Relaxed structures from a DFT study of a Si vacancy near the interface of Si3N4 on Si(001)

They can include metastable forms and reference structures, such as a clean host or a free molecule. Learned potentials proposed many of the starting structures, and made any amorphous part.

A periodic cell (H36N144Si325), relaxed in HSE06:
505
Lattice="11.5491 11.5491 0 -11.5491 11.5491 0 0.5542 0.4135 28.1478" pbc="T T T"
H 2.421 7.752 0.039
Si 6.548 8.939 0.036
Si -5.009 8.962 0.034
N -4.659 15.108 0.01
N 6.911 15.099 0.014
N 6.537 10.626 0.093
N -5.034 10.654 0.126
N -0.112 16.572 0.108
N -0.013 4.826 0.189
H 0.117 17.55 0.237
H 0.324 5.773 0.297
N 4.077 15.498 0.468
N -7.451 11.802 0.578
N 4.172 11.781 0.576
Si 9.727 11.966 0.673
N -7.478 15.429 0.666
Si -1.828 12.005 0.803
Si -1.829 20.013 0.94
Si -1.572 4.508 0.955
Si -1.826 8.468 0.977
Si -1.592 16.118 0.988
Si -9.126 11.541 1.101
Si 2.52 15.033 1.149
Si 5.694 15.371 1.202
Si 2.568 11.532 1.251
Si -5.805 15.363 1.264
Si 1.203 2.066 1.43
Si -5.953 11.442 1.412
Si 5.673 11.431 1.395
Si 2.813 19.358 1.375
Si 2.869 7.704 1.46
Si 5.254 7.849 1.613
Si -6.338 7.868 1.575
Si -1.291 2.316 1.997
Si 2.895 3.583 2.003
Si -1.53 13.928 2.212
Si -1.698 6.333 2.381
Si 9.663 10.253 2.43
Si 2.155 17.27 2.358
Si -1.744 17.964 2.374
Si -5.626 5.836 2.505
Si -1.893 10.202 2.498
Si 2.195 9.657 2.619
Si -9.4 9.769 2.6
Si -5.465 13.487 2.581
Si 6.13 13.485 2.554
Si -5.599 17.389 2.58
Si 2.287 5.772 2.717
Si 2.339 13.382 2.718
Si -5.826 9.723 2.939
Si 5.759 9.726 2.949
Si -3.44 13.733 3.738
Si 8.257 13.709 3.683
Si 0.222 17.718 3.708
Si 0.192 5.858 3.823
Si -3.619 6.06 3.766
Si 0.117 9.837 3.792
Si 0.258 13.731 3.791
Si -7.433 13.879 3.805
Si -3.609 17.647 3.808
Si 0.11 21.725 3.789
Si 7.88 9.904 3.944
Si 4.001 17.395 3.886
Si -3.71 9.886 3.959
Si 4.25 13.543 4.042
Si 4.141 5.957 4.116
Si 3.888 9.826 4.245
Si -7.712 9.87 4.21
Si -3.54 4.075 5.094
Si -3.567 15.661 5.13
Si 0.221 15.726 5.104
Si 0.195 19.657 5.131
Si 0.21 3.729 5.205
Si 0.177 7.844 5.182
Si -3.667 7.911 5.229
Si 0.187 11.779 5.19
Si -3.627 11.862 5.228
Si 7.961 11.87 5.226
Si 0.196 0.647 5.251
Si -7.585 7.806 5.298
Si 7.907 7.953 5.254
Si -7.637 11.951 5.27
Si 4.095 15.539 5.29
Si 4.043 7.868 5.448
Si -7.404 15.589 5.4
Si 4.052 11.76 5.504
Si -5.608 11.877 6.549
Si 6.076 15.614 6.537
Si -1.671 15.65 6.524
Si -1.691 4.039 6.564
Si 2.115 4.015 6.598
Si -5.602 7.899 6.573
Si -1.728 7.883 6.575
Si 2.046 7.879 6.641
Si -1.715 11.762 6.607
Si 9.853 11.827 6.627
Si -5.44 15.637 6.623
Si 2.103 15.628 6.551
Si -1.691 19.486 6.559
Si 2.043 19.474 6.601
Si 6.025 7.938 6.673
Si 2.041 11.794 6.682
Si 6.066 11.795 6.686
Si -9.502 11.875 6.671
Si -5.552 5.979 7.929
Si -1.705 5.969 7.945
Si -9.447 9.854 7.941
Si -5.599 9.868 7.879
Si -1.703 13.736 7.92
Si 2.08 17.539 7.938
Si -1.698 17.554 7.93
Si -1.754 2.187 8.001
Si 2.073 5.952 7.963
Si 6.022 5.999 7.99
Si -1.724 9.806 7.956
Si 2.084 9.812 7.982
Si 6.034 9.844 8.02
Si 9.856 9.841 7.958
Si -5.537 13.735 7.991
Si 2.058 13.747 7.979
Si 6.005 13.749 7.984
Si 2.102 2.193 8.061
Si -3.646 5.981 9.303
Si 0.187 5.964 9.348
Si 4.038 5.984 9.285
Si -7.505 9.831 9.278
Si -3.683 9.811 9.286
Si 4.045 9.813 9.307
Si -7.483 13.74 9.339
Si -3.606 13.726 9.319
Si 4.027 13.739 9.286
Si -3.613 17.549 9.329
Si 0.196 17.524 9.33
Si 4.037 17.544 9.262
Si 0.214 21.355 9.344
Si 0.162 2.189 9.377
Si 0.184 9.786 9.36
Si 7.94 9.81 9.369
Si 0.164 13.735 9.352
Si 7.898 13.742 9.372
Si 0.191 0.214 10.646
Si -7.499 11.761 10.61
Si -3.637 11.764 10.604
Si 0.184 11.76 10.634
Si 4.031 11.77 10.596
Si 7.908 11.777 10.649
Si -3.667 4.118 10.735
Si 4.031 4.112 10.7
Si -7.511 7.889 10.67
Si -3.677 7.875 10.698
Si 0.196 7.853 10.748
Si 4.033 7.877 10.695
Si 7.907 7.869 10.75
Si -3.644 15.65 10.713
Si 0.186 15.648 10.737
Si 4.012 15.658 10.667
Si 0.209 19.412 10.733
Si 0.186 4.098 10.76
Si -5.572 11.795 11.932
Si 5.952 11.792 11.938
Si -1.735 11.695 11.97
Si 9.823 11.706 11.989
Si -9.418 11.781 11.964
Si 2.121 11.778 11.961
Si 5.915 15.666 12.048
Si -1.741 4.107 12.097
Si 2.133 4.109 12.105
Si -1.752 7.823 12.085
Si -5.616 7.859 12.081
Si 2.137 7.855 12.122
Si 5.938 7.854 12.097
Si -1.732 15.645 12.09
Si -5.605 15.665 12.053
Si 2.128 15.655 12.088
Si -1.72 19.368 12.108
Si 2.146 19.409 12.105
Si -5.551 9.889 13.276
Si 2.088 9.876 13.333
Si 5.981 9.887 13.286
Si -1.731 13.631 13.268
Si 9.822 13.644 13.276
Si -5.649 13.7 13.317
Si 2.155 13.677 13.35
Si 5.886 13.701 13.315
Si 2.093 21.426 13.325
Si 2.165 2.128 13.357
Si -1.739 9.78 13.355
Si 9.81 9.783 13.364
Si 5.901 5.939 13.566
Si -1.744 5.956 13.585
Si 2.154 5.956 13.606
Si -1.732 17.491 13.589
Si 2.155 17.504 13.589
Si 5.887 17.493 13.555
Si -3.682 13.588 14.534
Si 7.861 13.587 14.522
Si 0.195 2.047 14.594
Si -7.486 10.033 14.564
Si 4.054 10.023 14.583
Si 0.189 13.583 14.592
Si 7.869 9.748 14.681
Si -3.672 9.751 14.68
Si 0.172 9.786 14.715
Si 0.176 21.342 14.708
Si -7.508 13.756 14.793
Si 4.028 13.752 14.792
Si -3.732 5.864 14.914
Si -3.722 17.41 14.925
Si 0.218 5.946 14.981
Si 0.226 17.482 14.976
Si 4.038 5.936 15.117
Si 4.031 17.489 15.107
Si -3.693 11.733 15.922
Si 7.851 11.736 15.914
Si -7.427 8.23 15.964
Si 4.12 8.221 15.988
Si 0.104 11.733 16.018
Si 11.652 11.74 16.009
Si 0.176 3.81 16.097
Si -3.769 7.879 16.146
Si -7.527 11.835 16.12
Si 4.013 11.834 16.126
Si -3.685 15.301 16.089
Si 0.171 15.346 16.096
Si 7.863 15.302 16.072
Si 7.771 7.877 16.153
Si 0.295 19.535 16.231
Si 0.298 7.988 16.251
Si -7.548 15.363 16.575
Si 3.993 15.361 16.569
H -1.922 9.812 17.125
H 9.628 9.812 17.11
Si -1.752 3.159 17.268
Si -1.799 8.321 17.306
Si -1.855 12.232 17.279
Si 9.691 12.235 17.268
Si -1.751 14.703 17.282
Si -1.799 19.87 17.288
Si 2.362 8.674 17.415
Si -5.516 11.704 17.383
Si 6.029 11.707 17.377
Si -9.553 11.791 17.386
Si 1.995 11.782 17.406
Si 2.355 20.229 17.38
Si -5.642 8.532 17.457
Si 5.903 8.53 17.48
Si 6.164 14.768 17.635
Si 1.815 3.318 17.731
Si -5.386 14.767 17.657
Si 1.807 14.85 17.73
N -5.461 10.133 18.166
N 6.091 10.141 18.166
N -9.441 10.244 18.235
N 2.118 10.242 18.267
N 6.274 13.104 18.444
N 1.629 1.644 18.463
N -5.274 13.099 18.456
N 1.63 13.185 18.48
N 2.77 18.975 18.525
N 2.778 7.433 18.573
N -5.904 7.37 18.722
H -5.174 6.669 18.796
N 5.645 7.394 18.774
N -1.746 3.996 18.857
N 1.345 4.525 18.946
H 6.395 6.718 18.88
H 0.046 7.198 18.894
H -4.721 10.096 18.875
H 6.832 10.109 18.874
N -1.746 15.527 18.878
N 6.643 15.884 18.93
N 1.33 16.057 18.938
H 0.037 18.727 18.854
N -4.906 15.87 18.962
Si 4.178 6.824 19.446
N -0.403 9.88 19.434
Si -1.605 11.146 19.393
Si 9.934 11.134 19.377
N 4.012 16.635 19.42
Si 4.172 18.37 19.391
N -0.415 21.419 19.417
N 4.02 5.091 19.455
Si 1.353 18.87 19.509
Si 1.361 7.33 19.556
Si -1.712 8.711 19.615
Si -1.723 20.244 19.596
Si -3.326 4.066 19.652
Si -0.219 4.241 19.743
Si -3.327 15.589 19.676
Si 1.254 10.139 19.8
Si -0.221 15.78 19.763
Si 1.246 21.686 19.764
Si 0.784 1.356 20.024
Si 0.791 12.909 20.048
N -2.778 10.071 20.123
N 8.757 10.053 20.097
N -0.867 12.411 20.216
N 10.676 12.395 20.208
Si -5.14 13.229 20.218
Si 6.405 13.238 20.203
Si -6.182 15.839 20.215
Si 5.366 15.843 20.176
Si 2.472 4.888 20.279
Si 2.468 16.431 20.252
H -1.489 13.186 20.411
H 10.058 13.175 20.399
N 1.631 20.267 20.525
N 0.49 2.911 20.632
N 1.64 8.725 20.573
N -3.728 14.149 20.62
N 7.809 14.175 20.595
N -6.451 14.239 20.709
N 5.094 14.248 20.691
N 0.508 14.464 20.663
N 1.738 6.322 20.832
N -9.95 11.522 20.771
N 1.596 11.528 20.808
N 1.734 17.869 20.79
H -7.526 10.23 20.859
H 3.978 10.226 20.879
N -2.23 7.761 20.987
H -5.388 8.664 21.032
H 6.107 8.679 20.985
N -2.266 19.282 20.955
N -3.159 5.052 21.064
N -3.169 16.571 21.085
N 4.15 7.136 21.23
N 4.149 18.703 21.163
N -0.605 5.054 21.252
N -0.61 16.596 21.272
N -5.561 12.096 21.501
N 5.977 12.106 21.49
Si 2.572 19.251 21.501
H -5.036 5.783 21.586
Si 2.574 7.701 21.557
Si -3.175 9.214 21.603
Si 8.331 9.184 21.559
N 5.777 16.643 21.65
Si -1.951 6.145 21.672
N -4.902 9.219 21.733
N 6.608 9.221 21.686
N -5.781 16.623 21.704
H -5.047 17.316 21.655
Si -1.973 17.676 21.674
N 3.079 4.353 21.829
N 3.086 15.916 21.802
N -7.551 10.371 21.868
N 3.98 10.383 21.886
Si -0.317 3.473 22.018
Si -0.306 15.019 22.049
Si -3.255 15.118 22.001
Si 8.291 15.142 21.968
Si 4.874 13.334 22.143
Si -8.901 11.437 22.196
Si 2.649 11.463 22.233
Si -6.672 13.317 22.156
Si 4.28 17.24 22.198
N -1.783 2.759 22.343
Si 4.269 5.661 22.272
Si -5.842 10.558 22.288
Si 5.692 10.561 22.274
N -8.387 13.088 22.355
N 3.162 13.115 22.354
N -1.77 14.306 22.383
H 0.008 20.22 22.438
H 0.082 8.689 22.509
H 10.904 11.56 22.685
Si 2.489 3.07 22.831
H -0.525 11.565 22.823
Si 2.499 14.648 22.828
N -0.28 19.448 23.027
N -0.223 7.915 23.086
N 2.411 8.037 23.148
N 2.397 19.561 23.093
N 0.803 3.041 23.187
N -2.559 9.53 23.235
N 8.921 9.485 23.195
N 0.818 14.576 23.22
N -2.276 6.412 23.399
N -2.335 17.945 23.396
N -9.513 10.75 23.723
N 10.806 11.473 23.694
N -3.557 15.331 23.715
N 7.985 15.343 23.677
Si -1.723 8.067 23.836
N 2.095 10.823 23.808
N -0.655 11.525 23.831
N 8.183 12.461 23.817
N -6.112 13.551 23.809
N 5.424 13.561 23.803
Si -1.78 19.587 23.796
N -3.324 12.475 23.874
Si -2.441 13.946 23.91
Si 9.076 13.926 23.856
N 4.224 17.48 23.906
Si 1.081 18.918 23.899
N 4.205 5.854 23.999
Si 1.119 7.386 23.99
N -5.5 10.797 24.004
N 6.032 10.785 23.991
Si 9.164 11.029 24.122
N 1.358 17.287 24.092
N 1.372 5.755 24.221
Si -2.315 11.067 24.196
H 4.412 7.874 24.304
Si 2.66 9.231 24.329
H 4.409 19.455 24.266
Si 2.633 20.745 24.28
N 3.061 3.446 24.381
Si -4.964 12.405 24.446
Si 6.559 12.399 24.42
N 3.083 15.058 24.367
Si -3.16 5.311 24.451
Si -3.189 16.854 24.489
H 0.615 16.776 24.559
Si 0.7 22.976 24.64
H 0.607 5.246 24.66
N -7.279 8.821 24.686
N 4.284 8.787 24.728
Si 2.838 16.73 24.741
Si 0.4 2.673 24.789
Si 2.819 5.093 24.835
Si 0.807 11.535 24.782
Si 0.444 14.283 24.848
N -4.503 6.282 24.88
N -1.304 2.462 25.024
Si 5.498 17.176 25.009
N -4.558 17.772 24.957
Si 5.46 5.526 25.124
N -1.265 14.066 25.074
Si -7.107 14.261 25.072
Si 4.466 14.326 25.063
N 1.249 1.346 25.349
Si -6.002 9.746 25.29
Si 5.543 9.744 25.294
N 1.368 19.926 25.284
N 1.407 8.431 25.352
N 1.303 13.027 25.545
N -1.517 19.871 25.519
N -1.452 8.396 25.564
N 8.738 10.77 25.792
N 5.238 15.674 25.778
N 0.385 3.986 25.891
N -2.746 10.829 25.87
N -6.337 15.561 25.879
N 0.41 15.615 25.922
N -2.414 4.878 25.965
N -2.411 16.453 26.007
N 0.204 22.182 26.026
Si -1.269 3.667 26.206
N 0.351 10.715 26.157
N -4.987 12.54 26.189
N 6.557 12.533 26.159
Si 0.048 20.506 26.188
N -4.563 8.825 26.287
N 6.934 8.785 26.304
Si 0.111 9.041 26.271
Si 8.774 9.172 26.329
N -7.675 13.149 26.25
N 3.929 13.269 26.316
Si -1.237 15.276 26.252
Si -4.764 7.057 26.436
Si -2.731 9.218 26.369
Si 6.714 7.011 26.505
N 4.737 10.565 26.524
N 2.83 16.872 26.482
N 2.815 5.07 26.602
N -6.762 10.518 26.573
N 5.206 18.053 26.558
N 5.164 6.375 26.679
Si -9.318 12.989 26.751
H -7.57 10.038 26.943
H 4.018 10.03 26.988
Si -3.558 11.935 27.043
Si 7.979 11.893 26.975
Si -6.519 12.14 27.008
Si 5.037 12.166 26.998
Si 2.318 13.264 26.953
Si 4.459 16.598 27.063
Si 1.411 4.297 27.214
Si 4.429 4.891 27.214
Si 1.439 16.114 27.168
H -1.391 3.213 27.588
Si -2.91 5.088 27.641
H -1.318 14.802 27.635
N -3.722 6.578 27.669
Si -2.931 16.654 27.678
N -3.759 18.131 27.729
Si 0.421 22.501 27.705
N 1.729 2.722 27.824
Si 0.453 11.08 27.832
N -9.472 11.569 27.772
N 9.039 12.827 27.801
N -2.519 12.859 27.921
N 0.027 20.72 27.949
N 8.832 9 28.048
N 0.048 9.261 28.034
N 2.043 11.889 28.019
N 2.092 14.734 27.955
H -3.164 7.322 28.075
N -2.717 9.011 28.083
H 7.777 14.539 28.088
H -3.774 14.552 28.11
H -3.17 18.881 28.075
H 2.995 19.933 28.09
